Relaxed crystal structures

NaV3O7 (Pmmn), relaxed in r2SCAN:
{"group": "Pmmn", "origin": 2, "cell": {"a": 5.238, "b": 10.489, "c": 4.997}, "sites": [["Na", "2b", 0.25, 0.75, 0.3502], ["V", "2a", 0.25, 0.25, 0.0893], ["V", "4e", 0.25, -0.0222, 0.8819], ["O", "2a", 0.25, 0.25, 0.4088], ["O", "4e", 0.25, -0.0522, 0.5702], ["O", "8g", 0.0154, 0.119, -0.0368]]}
